Relaxed surfaces of Hf2ZrN (Cmmm)

Miller indices refer to the conventional cell with roughly a = 4.9 Å, b = 9.1 Å, c = 3.2 Å. A slab's termination, or an adsorbate's site, needn't be the most stable one. Unless it was free, the lattice is the bulk crystal's, which may come from another functional.

A (100) slab with Hf4Zr2 beyond the crystal's formula (Hf20N8Zr10), relaxed in r2SCAN:
38
Lattice="6.3995 0 0 0 9.0788 0 0 0 24.7102" pbc="T T F"
N 1.6 0 7.361
Hf 0.031 1.515 7.484
Hf 3.169 1.515 7.484
Hf 0.031 7.564 7.484
Hf 3.169 7.564 7.484
Zr 1.6 4.539 7.652
Zr 4.8 4.539 7.656
Zr 1.6 0 9.874
Zr 4.8 0 9.871
Hf 3.201 3.054 9.939
Hf 6.398 3.054 9.939
N 1.6 4.539 9.944
Hf 3.201 6.025 9.939
Hf 6.398 6.025 9.939
N 4.8 4.539 9.966
N 1.6 0 12.345
N 4.8 0 12.365
Hf 0 1.462 12.355
Hf 3.2 1.462 12.355
Zr 1.6 4.539 12.353
Zr 4.8 4.539 12.357
Hf 0 7.617 12.355
Hf 3.2 7.617 12.355
N 1.6 4.539 14.744
Zr 1.6 0 14.84
Zr 4.8 0 14.836
Hf 0.002 3.054 14.771
Hf 3.198 3.054 14.771
N 4.8 4.539 14.766
Hf 0.002 6.025 14.771
Hf 3.198 6.025 14.771
Zr 1.6 4.539 17.054
Zr 4.8 4.539 17.058
Hf 3.231 1.515 17.226
Hf 6.368 1.515 17.226
Hf 3.231 7.564 17.226
Hf 6.368 7.564 17.226
N 4.8 0 17.349

A (100) slab with Zr2 beyond the crystal's formula (Hf16N8Zr10), relaxed in r2SCAN:
34
Lattice="3.1998 0 0 0 18.1576 0 0 0 24.7102" pbc="T T F"
N 1.6 9.079 7.378
Hf 0 7.587 7.487
Hf 0 10.571 7.487
Zr 1.6 4.713 7.733
Zr 1.6 13.445 7.733
Hf 0 3.067 9.852
Zr 1.6 9.079 9.932
Hf 0 15.091 9.852
N 1.6 4.551 9.975
Hf 0 6.036 9.991
Hf 0 12.122 9.991
N 1.6 13.606 9.975
Zr 1.6 0 10.078
N 1.6 0 12.355
Hf 0 1.499 12.355
Zr 1.6 4.51 12.355
Hf 0 7.628 12.355
N 1.6 9.079 12.355
Hf 0 10.53 12.355
Zr 1.6 13.647 12.355
Hf 0 16.659 12.355
Zr 1.6 0 14.632
N 1.6 4.551 14.735
Hf 0 6.036 14.72
Hf 0 12.122 14.72
N 1.6 13.606 14.735
Zr 1.6 9.079 14.779
Hf 0 3.067 14.858
Hf 0 15.091 14.858
Zr 1.6 4.713 16.978
Zr 1.6 13.445 16.978
Hf 0 7.587 17.223
Hf 0 10.571 17.223
N 1.6 9.079 17.333

A (100) slab with Zr2 beyond the crystal's formula (Hf16N8Zr10), relaxed in r2SCAN:
34
Lattice="3.1998 0 0 0 18.1576 0 0 0 27.1378" pbc="T T F"
Zr 1.6 18.132 7.872
N 1.6 9.089 9.78
Hf 0 1.498 9.897
Hf 0 7.608 9.901
Hf 0 10.572 9.914
Hf 0 16.636 9.912
N 1.6 18.148 10.031
Zr 1.6 4.601 10.068
Zr 1.6 13.557 10.096
Zr 1.6 0.001 12.34
Hf 0 3.096 12.317
N 1.6 4.569 12.369
Hf 0 6.042 12.358
Zr 1.6 9.077 12.354
Hf 0 12.11 12.394
N 1.6 13.588 12.392
Hf 0 15.067 12.357
N 1.6 0.03 14.746
Hf 0 1.508 14.743
Zr 1.6 4.541 14.783
Hf 0 7.576 14.78
N 1.6 9.05 14.769
Hf 0 10.522 14.82
Zr 1.6 13.617 14.797
Hf 0 16.709 14.781
Zr 1.6 0.062 17.042
Zr 1.6 9.017 17.07
N 1.6 13.628 17.107
Hf 0 3.046 17.223
Hf 0 6.01 17.237
Hf 0 12.12 17.241
Hf 0 15.14 17.226
N 1.6 4.529 17.358
Zr 1.6 13.644 19.266

A (100) slab with Hf2Zr6 beyond the crystal's formula (Hf18N8Zr14), relaxed in r2SCAN:
40
Lattice="3.1998 0 0 0 18.1576 0 0 0 29.5654" pbc="T T F"
Zr 1.6 9.129 7.889
Zr 1.6 1.423 9.703
Hf 0 7.619 9.921
Hf 0 10.641 9.933
Zr 1.6 4.657 10.036
Hf 0 16.93 9.99
N 1.6 9.131 10.053
Zr 1.6 13.692 10.133
Hf 0 2.955 12.15
N 1.6 4.49 12.327
Hf 0 5.968 12.334
Zr 1.6 9.114 12.36
Hf 0 12.2 12.392
N 1.6 13.673 12.421
Hf 0 15.154 12.372
Zr 1.6 18.153 12.415
Hf 0 1.474 14.734
Zr 1.6 4.468 14.716
N 1.6 0 14.783
Hf 0 7.61 14.759
N 1.6 9.079 14.783
Hf 0 10.548 14.806
Zr 1.6 13.689 14.849
Hf 0 16.684 14.832
N 1.6 4.485 17.144
Zr 1.6 0.004 17.151
Hf 0 3.003 17.193
Hf 0 5.958 17.173
Zr 1.6 9.043 17.205
Hf 0 12.189 17.231
N 1.6 13.668 17.238
Hf 0 15.203 17.415
Zr 1.6 4.466 19.432
N 1.6 9.027 19.512
Zr 1.6 13.5 19.53
Hf 0 1.227 19.575
Hf 0 7.517 19.633
Hf 0 10.539 19.644
Zr 1.6 16.735 19.863
Zr 1.6 9.029 21.676

A (100) slab with Hf2Zr6 beyond the crystal's formula (Hf18N8Zr14), relaxed in r2SCAN:
40
Lattice="3.1998 0 0 0 18.1576 0 0 0 31.9929" pbc="T T F"
Zr 1.6 16.651 9.838
Hf 0 1.195 10.044
Zr 1.6 4.167 10.106
Zr 1.6 13.575 10.216
Hf 0 5.936 12.165
N 1.6 4.457 12.333
Hf 0 12.179 12.342
Hf 0 15.209 12.304
Hf 0 2.966 12.403
Zr 1.6 9.138 12.444
N 1.6 13.674 12.476
Zr 1.6 18.13 12.513
Zr 1.6 4.547 14.695
Hf 0 7.589 14.65
N 1.6 9.074 14.734
Hf 0 10.553 14.757
Zr 1.6 13.672 14.82
Hf 0 1.434 14.86
Hf 0 16.664 14.882
N 1.6 18.131 14.903
Hf 0 3.106 17.133
N 1.6 4.566 17.09
Hf 0 6.033 17.111
Zr 1.6 9.025 17.173
Hf 0 12.145 17.236
N 1.6 13.623 17.258
Hf 0 15.108 17.343
Zr 1.6 18.15 17.298
Zr 1.6 4.567 19.48
N 1.6 9.023 19.517
Zr 1.6 13.559 19.549
Hf 0 1.573 19.59
N 1.6 0.082 19.66
Hf 0 7.488 19.689
Hf 0 10.519 19.651
Hf 0 16.761 19.828
Zr 1.6 9.123 21.777
Zr 1.6 0.373 21.887
Hf 0 3.344 21.949
Zr 1.6 6.046 22.155
